Relaxed structures: Pd8Al21 with Zn on 6 of 16 Pd sites and Ga on 21 of 42 Al sites

The cell and atoms relaxed within their starting symmetry. The learned potential PET-MAD chose the sites of any additives.

The crystal (Al21Ga21Pd10Zn6), relaxed in r2SCAN:
58
Lattice="10.7742 0.0543 -0.159 -5.2865 9.2588 0.1466 -2.8829 -4.5897 9.3107" pbc="T T T"
Al 0.014 0.08 0.015
Al -0.069 2.972 0.201
Al 2.191 6.226 0.395
Pd 2.897 8.946 0.455
Ga 5.549 0.378 0.693
Zn 5.097 2.975 0.962
Ga 2.486 3.535 1.318
Ga 6.43 5.14 1.474
Al -0.279 5.82 1.578
Pd -1.962 3.817 1.687
Ga 4.233 7.174 1.863
Ga -3.636 7.988 1.953
Al -1.571 1.276 2.091
Zn 1.07 1.262 2.15
Al 6.815 -1.208 2.414
Pd 4.164 -1.211 2.497
Ga 3.606 1.327 2.696
Pd 1.996 5.524 2.976
Ga 6.267 2.168 3.086
Al 0.26 3.607 3.129
Al 4.35 4.424 3.198
Al -2.389 5.696 3.382
Ga -0.253 -0.206 3.926
Pd -4.874 6.547 3.896
Zn 7.915 0.322 4.168
Ga -2.21 2.974 4.241
Al 0.094 6.453 4.433
Al 5.226 0.007 4.568
Al 3.319 7.011 4.625
Al 2.722 -1.377 4.746
Ga 1.767 1.787 4.679
Pd 4.3 2.53 5.017
Ga -4.34 4.302 5.173
Al 2.45 4.424 5.353
Zn 0.009 3.479 5.738
Ga -1.751 5.408 6.032
Pd 0.98 -0.202 6.193
Ga -1.246 1.28 6.172
Ga -4.163 1.835 6.249
Al 0.1 -2.627 6.264
Al 7.191 -0.83 6.503
Pd 4.742 -1.554 6.611
Al 3.421 0.722 6.637
Pd -2.296 -2.985 7.183
Ga -6.225 3.979 7.285
Al 0.752 5.576 7.359
Al 2.395 -1.848 7.64
Zn -3.713 4.929 7.745
Ga 1.261 2.88 7.924
Ga -1.6 3.431 7.903
Al -0.957 -0.681 7.955
Pd -2.88 1.102 8.326
Al 5.473 0.249 8.5
Ga 1.512 0.441 8.774
Zn 3.675 2.245 8.795
Ga -0.362 -3.202 9.06
Ga 4.668 -2.35 9.188
Ga -4.538 3.018 9.31
